Relaxed surfaces of Sc2SeS2 (C2/m)

Miller indices refer to the conventional cell with roughly a = 6.5 Å, b = 11.1 Å, c = 6.5 Å, beta = 110.8°. A slab's termination, or an adsorbate's site, needn't be the most stable one. Unless it was free, the lattice is the bulk crystal's, which may come from another functional.

A (131) slab (16 S, 16 Sc and 8 Se atoms), relaxed in r2SCAN+rVV10:
40
Lattice="8.2722 0 0 3.5003 10.1839 0 0 0 22.8375" pbc="T T F"
Se 6.357 6.389 7.151
S 4.718 9.527 7.207
Se 4.621 1.202 7.36
S 3.208 4.781 7.523
S 9.71 8.193 7.543
S 7.819 2.818 7.551
Sc 5.531 3.889 7.619
Sc 7.22 0.392 7.654
Sc 3.894 7.186 7.677
Sc 7.089 8.852 7.66
Sc 7.951 2.973 10.034
Sc 3.015 4.663 10.026
Sc 4.535 1.291 10.079
S 5.446 3.69 10.083
Se 8.726 5.505 10.07
Sc 9.654 8.015 10.103
S 7.268 9.004 10.127
Se 7.079 0.411 10.23
S 2.156 2.232 10.176
S 3.775 7.132 10.169
Se 4.694 9.773 12.608
S 4.504 1.18 12.711
Sc 2.118 2.169 12.734
S 7.998 3.052 12.668
S 9.616 7.952 12.661
Se 3.047 4.679 12.767
Sc 8.758 5.521 12.812
S 6.327 6.494 12.755
Sc 3.822 7.211 12.803
Sc 7.238 8.893 12.759
Sc 4.684 1.332 15.177
Sc 7.878 2.998 15.161
Sc 6.241 6.295 15.218
Sc 4.552 9.792 15.184
S 2.062 1.991 15.295
S 8.565 5.403 15.315
S 3.954 7.366 15.287
Se 7.152 8.982 15.477
S 7.055 0.657 15.63
Se 5.416 3.795 15.687

A (10-1) slab (16 S, 16 Sc and 8 Se atoms), relaxed in r2SCAN+rVV10:
40
Lattice="7.3448 0 0 0 11.1094 0 0 0 23.2269" pbc="T T F"
S 1.916 3.823 7.242
S 1.916 7.287 7.242
Se 5.376 0 7.426
Se 1.762 0 7.578
Sc 3.567 1.915 7.707
S 5.485 3.789 7.672
Sc 0.137 5.555 7.741
S 5.485 7.32 7.672
Sc 3.567 9.194 7.707
Sc 3.625 5.555 7.772
Sc 5.508 0 10.065
Sc 1.795 0 10.177
S 3.686 1.821 10.176
S 3.686 9.288 10.176
Sc 5.538 3.654 10.264
Se 0.093 5.555 10.299
Sc 5.538 7.455 10.264
S 7.304 1.798 10.385
Se 3.63 5.555 10.367
S 7.304 9.311 10.385
S 5.554 3.757 12.842
S 5.554 7.353 12.842
Se 1.884 0 12.86
Se 5.42 0 12.928
Sc 7.32 1.901 12.963
Sc 3.719 5.555 13.05
Sc 7.32 9.209 12.963
S 1.827 3.734 13.051
S 1.827 7.376 13.051
Sc 0.006 5.555 13.162
Sc 1.889 0 15.455
Sc 5.376 0 15.486
Sc 1.946 3.639 15.52
Sc 1.946 7.47 15.52
S 0.029 1.765 15.555
Se 3.752 5.555 15.649
S 0.029 9.344 15.555
Se 0.138 5.555 15.801
S 3.598 1.732 15.984
S 3.598 9.377 15.984

A (010) slab (12 S, 12 Sc and 6 Se atoms), relaxed in r2SCAN+rVV10:
30
Lattice="6.5193 0 0 -2.3782 6.0661 0 0 0 29.8102" pbc="T T F"
S 0.819 1.644 7.517
S 3.322 4.422 7.517
Sc -1.189 3.033 7.751
Sc 2.071 3.033 9.244
Sc 0 0 9.282
Se 4.24 1.414 9.398
Se -0.099 4.652 9.398
S 0.95 1.625 11.122
S 3.191 4.441 11.122
Sc -1.189 3.033 11.312
Sc 2.071 3.033 12.97
S 4.212 1.599 13.108
S -0.071 4.467 13.108
Sc 3.26 0 14.905
Se 1.031 1.456 14.905
Sc -1.189 3.033 14.905
Se 3.11 4.611 14.905
S 4.212 1.599 16.702
S -0.071 4.467 16.702
Sc 2.071 3.033 16.841
Sc -1.189 3.033 18.498
S 0.95 1.625 18.688
S 3.191 4.441 18.688
Se 4.24 1.414 20.412
Se -0.099 4.652 20.412
Sc 0 0 20.528
Sc 2.071 3.033 20.566
Sc -1.189 3.033 22.059
S 0.819 1.644 22.293
S 3.322 4.422 22.293

A (001) slab (24 S, 24 Sc and 12 Se atoms), relaxed in r2SCAN+rVV10:
60
Lattice="6.4405 0 0 -0.1586 11.2454 0 0 0 33.0984" pbc="T T F"
Sc 4.821 2.826 7.922
Se 3.624 4.753 8.813
Se 0.356 10.429 8.865
S 3.709 1.08 9.017
S 0.432 2.913 9.045
S 0.385 6.638 9.096
S 3.541 8.53 9.069
Sc 2.483 6.761 10.436
Sc 5.677 8.509 10.355
Sc 2.484 10.318 10.427
Sc 5.912 0.892 10.51
Sc 2.58 2.858 10.616
Sc 5.875 4.908 10.555
S 1.554 0.954 11.92
S 1.588 4.767 11.904
S 4.621 6.605 11.908
S 4.686 10.39 11.915
Se 4.742 2.941 12.064
Se 1.395 8.551 12.07
Sc 3.614 4.893 13.515
Sc 0.261 10.458 13.522
Se 5.749 1.17 14.956
Se 2.458 6.793 14.97
S 2.521 3.141 15.122
S 5.626 4.957 15.126
S 5.652 8.752 15.124
S 2.31 10.577 15.119
Sc 1.476 1.233 16.54
Sc 4.635 3.077 16.549
Sc 1.335 8.699 16.549
Sc 4.481 10.556 16.541
Sc 1.354 4.92 16.558
Sc 4.63 6.843 16.558
S 3.644 1.197 17.972
S 0.309 3.012 17.976
S 0.361 6.822 17.98
S 3.459 8.647 17.974
Se 3.521 4.983 18.142
Se 0.213 10.606 18.128
Sc 5.656 1.26 19.583
Sc 2.41 6.941 19.576
Se 4.528 3.212 21.034
Se 1.276 8.848 21.029
S 1.242 1.386 21.194
S 1.276 5.2 21.178
S 4.425 7.009 21.184
S 4.491 10.793 21.19
Sc 3.395 1.245 22.543
Sc 0.249 3.295 22.483
Sc 3.358 5.261 22.588
Sc 0.187 7.081 22.671
Sc 3.434 8.889 22.744
Sc 0.188 10.638 22.663
S 5.57 8.868 24.03
S 2.286 10.76 24.003
S 2.397 3.24 24.054
S 5.561 5.073 24.082
Se 2.315 6.97 24.233
Se 5.646 1.401 24.285
Sc 4.449 3.327 25.176

A (131) slab (24 S, 24 Sc and 12 Se atoms), relaxed in r2SCAN+rVV10 with the first 20 atoms held:
60
Lattice="8.2722 0 0 3.5003 10.1839 0 0 0 28.0527" pbc="T T F"
S 4.468 1.176 12.743
Sc 2.097 2.125 12.723
S 7.999 3.073 12.702
Sc 3.848 7.217 12.723
S 9.634 7.94 12.665
Sc 7.221 8.903 12.688
Se 4.672 9.748 12.679
Se 3.024 4.685 12.766
Sc 8.746 5.531 12.757
S 6.334 6.493 12.78
Sc 4.542 1.282 15.33
S 2.056 2.005 15.273
Sc 7.916 2.968 15.296
Se 5.366 3.813 15.286
Sc 6.292 6.374 15.33
S 3.922 7.322 15.309
S 7.028 0.559 15.388
S 8.663 5.426 15.351
Se 7.219 8.935 15.374
Sc 4.669 9.78 15.365
Se 6.362 6.392 7.141
S 4.722 9.533 7.201
Se 4.631 1.213 7.378
S 3.213 4.785 7.527
S 9.721 8.202 7.542
S 7.826 2.827 7.582
Sc 5.537 3.885 7.635
Sc 7.098 8.863 7.635
Sc 7.226 0.406 7.673
Sc 3.902 7.189 7.657
Sc 3.016 4.655 10.029
Sc 4.534 1.295 10.129
Sc 7.947 2.973 10.075
S 5.443 3.696 10.101
Se 8.726 5.515 10.057
Sc 9.66 8.026 10.102
S 7.272 9.003 10.097
S 2.152 2.229 10.166
S 3.786 7.134 10.155
Se 7.084 0.412 10.252
Se 9.578 8.087 17.801
S 4.604 1.365 17.898
S 6.238 6.269 17.887
Sc 3.856 7.204 17.924
Sc 7.002 0.472 17.95
Se 7.936 2.984 17.996
Sc 5.374 3.844 18.024
S 2.947 4.803 17.952
Sc 8.715 5.526 17.977
S 4.619 9.68 17.955
Sc 4.488 1.31 20.396
Sc 2.853 4.613 20.418
Sc 9.436 8.093 20.38
Sc 4.792 9.819 20.418
S 6.941 0.297 20.51
S 5.177 3.714 20.526
S 8.836 5.672 20.471
Se 3.759 7.286 20.675
Se 2.028 2.106 20.911
S 7.168 9.149 20.851
